Relaxed structures: Mg2Ni3As

In Mg2Ni3As, one Mg atom in 12 was replaced by Ag or In. All runs used one cell of 36 atoms, in which the atoms and the lattice relaxed.

Mg2Ni3As (P63/mmc), relaxed in HISS:
{"group": "P6_3/mmc", "cell": {"a": 5.002, "c": 7.344}, "sites": [["As", "2a", 0, 0, 0], ["Mg", "4f", "1/3", "2/3", 0.0597], ["Ni", "6h", 0.1686, 0.3372, 0.75]]}

Mg2Ni3As (P63/mmc), relaxed in HSE06:
{"group": "P6_3/mmc", "cell": {"a": 5.01, "c": 7.4}, "sites": [["As", "2a", 0, 0, 0], ["Mg", "4f", "1/3", "2/3", 0.5609], ["Ni", "6h", 0.1696, 0.3392, 0.25]]}

Ag substituting for Mg in Mg2Ni3As (P63/mmc), 1 in 12, relaxed in r2SCAN:
{"group": "R3", "cell": {"a": 8.622, "c": 22.425}, "sites": [["Ag", "3a", 0, 0, 0.9787], ["As", "9b", 0.0001, 0.6664, 0.833], ["As", "9b", 0.0039, 0.6706, 0.3333], ["Mg", "3a", 0, 0, 0.1879], ["Mg", "3a", 0, 0, 0.3123], ["Mg", "3a", 0, 0, 0.5214], ["Mg", "3a", 0, 0, 0.6459], ["Mg", "3a", 0, 0, 0.8579], ["Mg", "9b", 0.0001, 0.3259, 0.0204], ["Mg", "9b", 0.0011, 0.334, 0.4785], ["Ni", "9b", 0.0009, 0.8386, 0.4166], ["Ni", "9b", 0.0025, 0.4974, 0.2499], ["Ni", "9b", 0.1614, 0.3334, 0.2497], ["Ni", "9b", 0.1619, 0.1612, 0.7503], ["Ni", "9b", 0.163, 0.1628, 0.0838], ["Ni", "9b", 0.164, 0.3357, 0.9162]]}

Ag substituting for Mg in Mg2Ni3As (P63/mmc), 1 in 12, relaxed in PBEsol:
{"group": "R3", "cell": {"a": 8.6, "c": 22.356}, "sites": [["Ag", "3a", 0, 0, 0.6455], ["As", "9b", 0.0001, 0.6664, 0.4997], ["As", "9b", 0.0028, 0.6694, 0], ["Mg", "3a", 0, 0, 0.1881], ["Mg", "3a", 0, 0, 0.3125], ["Mg", "3a", 0, 0, 0.5247], ["Mg", "3a", 0, 0, 0.8546], ["Mg", "3a", 0, 0, 0.9789], ["Mg", "9b", 0.0001, 0.3262, 0.6871], ["Mg", "9b", 0.0011, 0.334, 0.1452], ["Ni", "9b", 0.0008, 0.8385, 0.0833], ["Ni", "9b", 0.002, 0.4971, 0.9166], ["Ni", "9b", 0.1615, 0.3334, 0.9164], ["Ni", "9b", 0.1619, 0.1613, 0.417], ["Ni", "9b", 0.1628, 0.1627, 0.7504], ["Ni", "9b", 0.1637, 0.3352, 0.583]]}

Ag substituting for Mg in Mg2Ni3As (P63/mmc), 1 in 12, relaxed in HISS:
{"group": "R3", "cell": {"a": 8.662, "c": 22.047}, "sites": [["Ag", "3a", 0, 0, 0.9799], ["As", "9b", 0.0002, 0.6659, 0.8329], ["As", "9b", 0.0026, 0.669, 0.3334], ["Mg", "3a", 0, 0, 0.1871], ["Mg", "3a", 0, 0, 0.3136], ["Mg", "3a", 0, 0, 0.5203], ["Mg", "3a", 0, 0, 0.6472], ["Mg", "3a", 0, 0, 0.8573], ["Mg", "9b", 0.0001, 0.3258, 0.0189], ["Mg", "9b", 0.0017, 0.3343, 0.4798], ["Ni", "9b", 0.0001, 0.8344, 0.0841], ["Ni", "9b", 0.0013, 0.8364, 0.4166], ["Ni", "9b", 0.0035, 0.501, 0.2497], ["Ni", "9b", 0.1641, 0.3335, 0.2497], ["Ni", "9b", 0.1646, 0.1633, 0.7505], ["Ni", "9b", 0.1675, 0.3364, 0.916]]}

Ag substituting for Mg in Mg2Ni3As (P63/mmc), 1 in 12, relaxed in HSE06:
{"group": "R3", "cell": {"a": 8.675, "c": 22.206}, "sites": [["Ag", "3a", 0, 0, 0.3537], ["As", "9b", 0.0002, 0.664, 0.3333], ["As", "9b", 0.0006, 0.6672, 0.8338], ["Mg", "3a", 0, 0, 0.0201], ["Mg", "3a", 0, 0, 0.146], ["Mg", "3a", 0, 0, 0.4758], ["Mg", "3a", 0, 0, 0.6866], ["Mg", "3a", 0, 0, 0.8127], ["Mg", "9b", 0.0006, 0.3325, 0.5206], ["Mg", "9b", 0.0075, 0.3407, 0.9807], ["Ni", "9b", 0.0002, 0.4965, 0.417], ["Ni", "9b", 0.0011, 0.8375, 0.5829], ["Ni", "9b", 0.0029, 0.4996, 0.7506], ["Ni", "9b", 0.1639, 0.1627, 0.9167], ["Ni", "9b", 0.1646, 0.1646, 0.2492], ["Ni", "9b", 0.1664, 0.3366, 0.4169]]}

In substituting for Mg in Mg2Ni3As (P63/mmc), 1 in 12, relaxed in r2SCAN:
{"group": "R3", "cell": {"a": 8.649, "c": 22.425}, "sites": [["As", "9b", 0.0022, 0.6674, 0.8336], ["As", "9b", 0.0124, 0.6788, 0.6661], ["In", "3a", 0, 0, 0.3564], ["Mg", "3a", 0, 0, 0.0214], ["Mg", "3a", 0, 0, 0.1464], ["Mg", "3a", 0, 0, 0.4802], ["Mg", "3a", 0, 0, 0.6875], ["Mg", "3a", 0, 0, 0.8117], ["Mg", "9b", 0.0001, 0.3342, 0.1875], ["Mg", "9b", 0.0018, 0.3351, 0.9786], ["Ni", "9b", 0.0003, 0.497, 0.0826], ["Ni", "9b", 0.0005, 0.8388, 0.9161], ["Ni", "9b", 0.1613, 0.3335, 0.7505], ["Ni", "9b", 0.1622, 0.1618, 0.5826], ["Ni", "9b", 0.1632, 0.3335, 0.0829], ["Ni", "9b", 0.1632, 0.163, 0.2516]]}

In substituting for Mg in Mg2Ni3As (P63/mmc), 1 in 12, relaxed in PBEsol:
{"group": "R3", "cell": {"a": 8.628, "c": 22.36}, "sites": [["As", "9b", 0.0018, 0.6672, 0.1668], ["As", "9b", 0.0113, 0.6777, 0.9995], ["In", "3a", 0, 0, 0.6896], ["Mg", "3a", 0, 0, 0.0208], ["Mg", "3a", 0, 0, 0.1451], ["Mg", "3a", 0, 0, 0.3547], ["Mg", "3a", 0, 0, 0.4796], ["Mg", "3a", 0, 0, 0.8136], ["Mg", "9b", 0, 0.3341, 0.5208], ["Mg", "9b", 0.0015, 0.3348, 0.3119], ["Ni", "9b", 0.0004, 0.4969, 0.4159], ["Ni", "9b", 0.0006, 0.8388, 0.2494], ["Ni", "9b", 0.1613, 0.3335, 0.0839], ["Ni", "9b", 0.1623, 0.1618, 0.916], ["Ni", "9b", 0.1631, 0.1629, 0.5849], ["Ni", "9b", 0.1631, 0.3336, 0.4162]]}

In substituting for Mg in Mg2Ni3As (P63/mmc), 1 in 12, relaxed in HISS:
{"group": "R3", "cell": {"a": 8.697, "c": 21.99}, "sites": [["As", "9b", 0.0001, 0.6553, 0.0004], ["As", "9b", 0.0012, 0.6699, 0.1662], ["In", "3a", 0, 0, 0.9784], ["Mg", "3a", 0, 0, 0.1857], ["Mg", "3a", 0, 0, 0.3132], ["Mg", "3a", 0, 0, 0.5206], ["Mg", "3a", 0, 0, 0.6474], ["Mg", "3a", 0, 0, 0.8524], ["Mg", "9b", 0.0013, 0.3345, 0.6865], ["Mg", "9b", 0.0023, 0.334, 0.4807], ["Ni", "9b", 0.0003, 0.4975, 0.9159], ["Ni", "9b", 0.0003, 0.8349, 0.0814], ["Ni", "9b", 0.0006, 0.8356, 0.7509], ["Ni", "9b", 0.0008, 0.4995, 0.584], ["Ni", "9b", 0.1642, 0.1635, 0.4172], ["Ni", "9b", 0.1668, 0.3343, 0.5842]]}

In substituting for Mg in Mg2Ni3As (P63/mmc), 1 in 12, relaxed in HSE06:
{"group": "R3", "cell": {"a": 8.708, "c": 22.171}, "sites": [["As", "9b", 0.0001, 0.6552, 0.3338], ["As", "9b", 0.001, 0.6695, 0.4996], ["In", "3a", 0, 0, 0.3113], ["Mg", "3a", 0, 0, 0.1859], ["Mg", "3a", 0, 0, 0.5195], ["Mg", "3a", 0, 0, 0.6461], ["Mg", "3a", 0, 0, 0.8543], ["Mg", "3a", 0, 0, 0.9802], ["Mg", "9b", 0.0012, 0.3345, 0.0204], ["Mg", "9b", 0.0017, 0.3337, 0.8135], ["Ni", "9b", 0.0003, 0.4964, 0.2493], ["Ni", "9b", 0.0003, 0.8356, 0.4149], ["Ni", "9b", 0.0003, 0.4983, 0.9172], ["Ni", "9b", 0.0005, 0.8365, 0.0842], ["Ni", "9b", 0.1633, 0.1626, 0.7506], ["Ni", "9b", 0.1656, 0.3338, 0.9174]]}
